Relaxed surfaces of CaBe2As2 (I4/mmm)

Miller indices refer to the conventional cell with roughly a = 3.8 Å, c = 11.6 Å. A slab's termination, or an adsorbate's site, needn't be the most stable one. Unless it was free, the lattice is the bulk crystal's, which may come from another functional.

A (001) slab (12 As, 12 Be and 6 Ca atoms), relaxed in r2SCAN+rVV10:
30
Lattice="5.2337 0 0 0 5.2337 0 0 0 33.8318" pbc="T T F"
Ca 0 0 8.269
As 2.617 0 9.289
As 0 2.617 9.29
Be 1.362 1.361 10.65
Be 3.872 1.361 10.65
Be 1.362 3.872 10.65
Be 3.872 3.872 10.65
As 0 0 11.965
As 2.617 2.617 12.08
Ca 2.617 0 13.782
Ca 0 2.617 13.777
As 0 0 15.537
As 2.617 2.617 15.553
Be 1.307 1.308 16.916
Be 3.927 1.308 16.916
Be 1.307 3.925 16.916
Be 3.927 3.925 16.916
As 2.617 0 18.279
As 0 2.617 18.295
Ca 2.617 2.617 20.05
Ca 0 0 20.055
As 2.617 0 21.751
As 0 2.617 21.867
Be 1.362 1.256 23.182
Be 3.872 1.256 23.182
Be 1.362 3.978 23.182
Be 3.872 3.978 23.182
As 0 0 24.542
As 2.617 2.617 24.543
Ca 0 2.617 25.562

A (105) slab (24 As, 24 Be and 12 Ca atoms), relaxed in r2SCAN+rVV10:
60
Lattice="7.4016 0 0 -1.8504 11.1767 0 0 0 27.4777" pbc="T T F"
As 1.872 2.783 7.934
As 5.515 2.785 7.935
Ca -0.009 0.717 7.986
Be 1.837 4.937 8.342
Be 5.55 4.939 8.352
As -0.005 5.967 8.884
Be -0.007 3.563 9.012
As 3.692 5.882 9.013
Be 3.693 3.42 9.07
Ca 1.85 8.184 9.828
Ca 5.541 8.152 9.883
As -0.011 10.614 9.877
As 3.701 10.612 9.886
Be 1.889 1.859 10.039
Be 5.499 1.864 10.041
Be 3.693 0.214 10.989
Be -0.004 0.168 11.098
As -0.006 2.516 11.229
As 3.692 2.528 11.266
Ca 1.845 5.01 11.594
Ca 5.536 4.996 11.63
As -0.005 7.518 12.103
As 3.7 7.525 12.124
Be -0.028 9.87 12.103
Be 3.721 9.872 12.12
Be 1.848 8.343 13.204
Be 5.549 8.332 13.221
As 1.842 10.63 13.198
As 5.552 10.621 13.284
Ca 1.842 1.998 13.738
Ca 5.56 1.975 13.74
As -0.001 4.528 14.194
As 3.709 4.52 14.28
Be 0.002 6.817 14.257
Be 3.703 6.806 14.274
Be 1.831 5.277 15.358
Be 5.579 5.28 15.374
As 1.851 7.625 15.354
As 5.556 7.631 15.375
Ca 0.015 10.154 15.848
Ca 3.706 10.139 15.884
As 3.709 1.445 16.212
As 0.006 1.456 16.249
Be 0.004 3.805 16.38
Be 3.709 3.759 16.489
Be 1.902 2.109 17.437
Be 5.512 2.113 17.439
As 1.85 4.537 17.592
As 5.562 4.536 17.6
Ca 0.01 6.998 17.594
Ca 3.701 6.965 17.65
Be 3.709 0.553 18.408
Be 0.007 0.409 18.465
As 1.859 9.267 18.465
As 5.556 9.182 18.593
Be 0.002 10.21 19.126
Be 3.714 10.213 19.136
As 1.887 1.187 19.542
As 5.529 1.19 19.544
Ca 0.009 3.256 19.491
